Relaxed structures: Im-3m Ta(110) on Pnma LaLuO3(100)

6 cells of Ta(110) on 1 of LaLuO3(100), with [1-1-1] along [001]; the film is strained by +2.8% and +1.3% in the plane and −2.2% along its normal. The learned potential PET-MAD placed the film on the substrate, for up to three pairs of terminations. DFT then relaxed up to 6 Å on each side of the interface, with the rest of the substrate held and the rest of the film rigid, and the same atoms of each slab alone.

The interface (La14Lu14O42Ta30), relaxed in r2SCAN+rVV10:
100
Lattice="5.7778 0 0 0 8.2952 0 0 0 44.8" pbc="T T F"
O 3.693 0.135 7.103
O 3.691 4.013 7.103
O 0.62 2.074 7.647
La 2.971 6.224 7.746
Lu 5.632 0.097 8
Lu 5.629 4.053 7.999
La 2.863 2.075 8.106
O 5.24 6.221 8.155
O 1.671 4.697 9.14
O 1.673 7.745 9.14
O 4.712 0.478 9.824
O 4.71 3.668 9.824
O 2.211 2.074 10.607
La 0.128 6.221 10.593
Lu 2.869 0.005 10.905
Lu 2.869 4.143 10.906
O 3.552 6.222 11.161
La 5.707 2.074 11.265
O 1.131 4.659 12.113
O 1.131 7.784 12.113
O 4.02 0.511 12.741
O 4.02 3.636 12.741
O 0.673 2.074 13.634
La 2.809 6.221 13.627
Lu 0 0 13.916
Lu 0 4.148 13.916
La 2.969 2.074 14.205
O 5.105 6.221 14.197
O 1.758 4.659 15.091
O 1.758 7.784 15.091
O 4.647 0.511 15.719
O 4.647 3.636 15.719
O 2.216 2.074 16.612
La 0.08 6.221 16.605
Lu 2.889 0 16.894
Lu 2.889 4.148 16.894
La 5.698 2.074 17.183
O 3.562 6.221 17.175
O 1.131 4.659 18.069
O 1.131 7.784 18.069
O 4.02 0.511 18.697
O 4.02 3.636 18.697
O 0.673 2.074 19.59
La 2.809 6.221 19.583
Lu 0 0 19.872
Lu 0 4.148 19.872
La 2.969 2.074 20.161
O 5.105 6.221 20.153
O 1.758 4.659 21.047
O 1.758 7.784 21.047
O 4.645 0.499 21.662
O 4.642 3.662 21.661
O 2.286 2.073 22.617
La 0.097 6.21 22.575
Lu 2.899 4.181 22.85
Lu 2.907 8.265 22.841
La 5.731 2.092 23.067
O 3.588 6.223 23.091
O 1.14 4.654 24.053
O 1.175 7.75 24.084
O 4.014 0.364 24.68
O 4.001 3.783 24.677
O 0.553 2.067 25.314
La 2.876 6.246 25.568
La 2.82 2.081 25.848
Lu 5.776 8.279 25.836
Lu 5.767 4.133 25.874
O 5.226 6.213 26.216
O 1.776 4.628 27.04
O 1.834 8.162 27.138
Ta 5.032 6.132 28.427
Ta 3.421 0.499 28.683
Ta 0.512 0.658 28.743
Ta 1.414 3.384 28.718
Ta 2.307 6.131 28.662
Ta 4.384 3.238 28.791
Ta 2.366 1.93 30.938
Ta 3.297 4.736 30.893
Ta 0.387 4.755 30.864
Ta 1.371 7.485 30.91
Ta 4.273 7.465 30.895
Ta 5.252 1.953 30.957
Ta 0.409 0.574 33.177
Ta 3.298 0.574 33.177
Ta 1.372 3.339 33.177
Ta 4.261 3.339 33.177
Ta 2.335 6.104 33.177
Ta 5.224 6.104 33.177
Ta 2.34 1.959 35.498
Ta 5.229 1.959 35.498
Ta 0.414 4.724 35.498
Ta 3.303 4.724 35.498
Ta 1.377 7.489 35.498
Ta 4.266 7.489 35.498
Ta 0.42 0.578 37.647
Ta 3.309 0.578 37.647
Ta 1.383 3.343 37.647
Ta 4.272 3.343 37.647
Ta 2.346 6.108 37.647
Ta 5.235 6.108 37.647

The strained slab of Im-3m Ta(110) alone (Ta30), relaxed in r2SCAN+rVV10:
30
Lattice="5.7778 0 0 0 8.2952 0 0 0 22.4" pbc="T T F"
Ta 0.437 0.63 6.745
Ta 3.326 0.629 6.745
Ta 1.4 3.395 6.745
Ta 4.29 3.393 6.745
Ta 2.363 6.16 6.745
Ta 5.253 6.159 6.745
Ta 2.364 2.012 8.919
Ta 5.252 2.012 8.92
Ta 0.437 4.777 8.92
Ta 3.326 4.777 8.919
Ta 1.4 7.542 8.919
Ta 4.289 7.542 8.919
Ta 0.437 0.629 11.199
Ta 3.326 0.629 11.199
Ta 1.4 3.394 11.199
Ta 4.289 3.394 11.199
Ta 2.363 6.16 11.199
Ta 5.252 6.16 11.199
Ta 2.368 2.014 13.52
Ta 5.257 2.014 13.52
Ta 0.442 4.779 13.52
Ta 3.331 4.779 13.52
Ta 1.405 7.544 13.52
Ta 4.294 7.544 13.52
Ta 0.448 0.633 15.669
Ta 3.337 0.633 15.669
Ta 1.411 3.398 15.669
Ta 4.3 3.398 15.669
Ta 2.374 6.163 15.669
Ta 5.263 6.163 15.669
